Relaxed structures from a DFT study of a regular O atom near the interface of amorphous SiO2 on amorphous InGaZnO4 (model 2)

They can include metastable forms and reference structures, such as a clean host or a free molecule. Learned potentials proposed many of the starting structures, and made any amorphous part.

A reaction's end (Ga20HIn20O150Si35Zn20, charge +1), relaxed in r2SCAN:
246
Lattice="11 0 0 0 11 0 0 0 26.7144" pbc="T T T"
In 8.399 5.833 0.128
In 0.021 9.024 0.077
Zn 9.035 1.131 0.25
O 7.019 1.456 0.18
O 3.503 9.056 0.156
O 7.245 3.979 0.534
Zn 10.701 3.52 0.624
O 6.703 6.978 0.76
O 6.822 9.57 0.966
O 9.775 10.521 1.006
Ga 2.562 10.529 1.13
Zn 2.661 7.557 1.268
O 9.732 7.76 1.258
Zn 6.057 0.344 1.399
Zn 2.338 2.545 1.748
O 3.955 6.228 1.687
O 4.242 0.021 1.838
O 9.531 2.394 1.791
O 1.444 9.171 1.818
O 1.003 4.063 2.023
O 9.067 5.309 2.106
O 1.621 0.843 2.165
In 8.515 9.188 2.279
Zn 10.695 6.522 2.367
Zn 10.563 0.712 2.462
In 7.876 3.412 2.578
In 5.714 6.638 2.601
O 3.566 3.329 2.922
O 1.477 6.819 2.933
O 6.56 1.872 3.218
In 2.833 5.229 3.194
O 7.471 7.609 3.468
Ga 4.519 10.216 3.501
O 8.915 10.791 3.542
O 6.733 5.025 3.637
Ga 1.599 8.567 3.653
O 3.502 8.71 3.717
In 0.042 3.598 3.808
O 6.333 10.165 3.753
Ga 8.478 5.948 3.856
Zn 4.793 2.354 4.005
O 0.139 1.622 4.246
Zn 1.895 0.816 4.295
Ga 7.333 0.631 4.444
O 9.115 4.041 4.4
O 4.427 6.236 4.418
O 10.063 6.704 4.422
O 3.836 0.604 4.509
O 0.891 9.997 4.622
O 1.537 4.621 5.066
Zn 6.871 8.651 5.121
Zn 10.06 0.082 5.156
Ga 5.709 5.117 5.333
Ga 3.697 7.691 5.464
O 1.769 7.759 5.55
O 8.605 1.345 5.629
O 4.552 3.608 5.572
O 5.012 8.997 5.957
Ga 2.752 3.596 6.13
In 0.229 6.321 6.133
O 6.633 6.714 6.119
O 8.287 9.565 6.1
O 6.16 0.956 6.205
O 2.33 1.785 6.276
In 9.017 3.237 6.422
O 7.018 4.206 6.41
In 4.29 0.057 6.522
Ga 1.065 9.469 6.471
O 10.959 10.962 6.934
O 3.966 6.652 7.031
O 9.53 5.296 7.114
Zn 7.848 0.378 7.287
Zn 6.134 2.669 7.272
Ga 7.713 5.78 7.325
O 2.671 9.869 7.262
Ga 0.867 1.473 7.422
O 10.871 3.013 7.418
O 10.847 8.306 7.443
Zn 5.553 7.734 7.492
Ga 9.027 8.827 7.58
O 2.799 4.099 7.887
O 8.027 2.252 8.128
O 1.051 6.08 8.183
Ga 2.955 5.936 8.363
O 8.18 7.388 8.354
O 4.409 0.609 8.581
Zn 10.986 4.492 8.679
O 8.354 10.116 8.785
Zn 3.322 2.493 8.867
O 5.387 3.05 9.004
O 1.649 1.424 9.091
O 7.173 5.228 9.071
O 5.401 8.731 9.05
Ga 0.645 7.804 9.227
In 3.519 9.702 9.172
O 2.558 7.734 9.543
Ga 8.585 2.689 9.809
O 4.146 5.739 9.812
Ga 8.694 6.165 9.816
Ga 5.634 4.632 9.922
O 0.49 9.564 10.032
Zn 9.822 10.564 10.01
O 9.478 4.374 10.147
O 9.944 1.498 10.172
O 10.312 7.056 10.235
In 7.017 8.944 10.298
In 5.255 1.328 10.428
Ga 0.677 1.986 10.524
O 3.671 2.63 10.846
O 1.029 3.806 10.836
O 7.338 2.152 11.098
Ga 3.685 7.078 11.123
O 3.483 10.593 11.054
O 7.868 7.12 11.179
O 6.087 10.619 11.32
O 8.723 9.737 11.521
Ga 2.728 3.908 11.659
In 1.558 10.114 11.737
O 5.888 4.737 11.756
Zn 10.569 4.675 11.908
O 5.29 7.859 11.862
O 0.901 1.1 12.106
O 2.966 5.683 12.233
In 9.65 7.945 12.242
O 2.697 8.267 12.273
In 7.644 0.404 12.425
Zn 6.912 3.386 12.669
In 4.395 9.647 12.749
In 6.679 6.413 12.768
O 10.763 6.298 12.854
Zn 1.453 7.044 13.152
O 0.294 9.064 13.301
O 2.602 3.413 13.437
O 6.195 1.825 13.488
O 8.073 4.734 13.529
O 10.341 3.465 13.614
O 8.156 7.586 13.834
O 2.438 10.491 13.799
O 8.977 0.738 13.862
In 0.955 2.104 13.896
In 3.469 5.088 14.247
O 5.59 10.465 14.205
O 5.279 6.228 14.418
Si 1.131 9.857 14.48
Si 9.172 4.103 14.572
Si 5.622 0.983 14.758
O 0.168 0.075 15.005
O 2.166 6.504 15.072
O 4.172 1.548 15.239
Si 9.526 10.995 15.151
O 8.965 9.508 15.35
O 8.298 3.046 15.448
Si 8.162 8.12 15.358
O 4.021 8.243 15.626
O 9.852 5.03 15.745
Si 5.3 7.249 15.709
O 1.648 2.466 15.75
O 6.599 8.163 15.812
O 1.428 8.92 15.76
Si 2.513 7.767 16.038
O 6.606 1.145 16.055
Si 3.179 2.428 16.132
O 3.881 4.005 16.159
O 9.2 0.802 16.51
Si 7.987 1.866 16.498
O 8.861 7.251 16.515
O 5.103 6.241 16.969
Si 9.393 5.845 17.067
Si 4.654 4.763 17.427
O 2.534 7.501 17.626
O 3.201 1.982 17.682
O 5.911 3.903 17.879
O 8.239 5.079 17.909
O 7.966 2.429 18.018
O 10.556 6.175 18.155
O 0.78 0.798 18.399
Si 7.399 3.847 18.518
O 3.642 4.863 18.663
Si 2.04 1.808 18.775
Si 2.558 7.916 19.179
O 9.874 9.806 19.237
O 1.406 3.208 19.267
O 2.96 9.466 19.437
Si 10.863 0.088 19.534
Si 10.849 6.547 19.704
O 1.12 7.539 19.788
O 2.887 1.099 19.977
O 3.653 7.083 20.023
O 7.369 3.903 20.134
Si 3.802 5.48 20.155
O 9.925 1.179 20.308
O 9.675 7.446 20.419
O 0.115 5.159 20.514
Si 2.531 10.621 20.491
Si 9.285 9.004 20.552
Si 1.263 4.015 20.666
O 0.935 10.539 20.65
O 5.257 5.282 20.761
O 7.671 9.07 20.925
O 2.651 4.777 21.036
Si 6.503 4.478 21.378
H 5.411 9.165 21.591
Si 9.395 0.679 21.753
O 1.004 2.883 21.793
O 9.715 10.027 21.817
O 7.758 0.609 21.865
O 3.266 10.437 21.909
Si 7.417 10.055 22.214
O 5.89 3.261 22.25
O 7.343 5.502 22.273
O 5.687 9.824 22.251
O 10.04 1.56 22.921
Si 4.351 10.651 23.045
Si 0.472 2.299 23.196
O 5.023 1.058 23.315
O 9.639 5.082 23.412
O 8.74 7.483 23.365
Si 8.255 5.929 23.542
Si 5.366 2.63 23.62
O 7.824 9.803 23.741
O 1.384 1.235 24.03
O 3.969 3.265 24.179
O 0.45 3.509 24.236
O 0.974 6.02 24.282
Si 8.859 8.706 24.427
O 3.888 9.904 24.351
Si 10.785 4.939 24.521
O 6.507 2.809 24.755
O 3.263 7.358 24.801
O 10.313 9.188 24.838
O 7.566 5.686 24.949
Si 2.099 6.377 25.393
Si 4.012 8.668 25.41
O 5.604 8.415 25.476
Si 1.212 1.273 25.672
Si 3.489 3.501 25.716
O 8.146 8.268 25.823
O 2.811 4.956 25.87
O 10.234 4.941 26.063
O 10.787 1.834 26.193
O 2.384 2.371 26.252
O 1.561 10.815 26.264
Si 6.404 2.902 26.387
O 1.338 7.149 26.588
Si 6.735 8.353 26.61
O 4.791 3.164 26.655
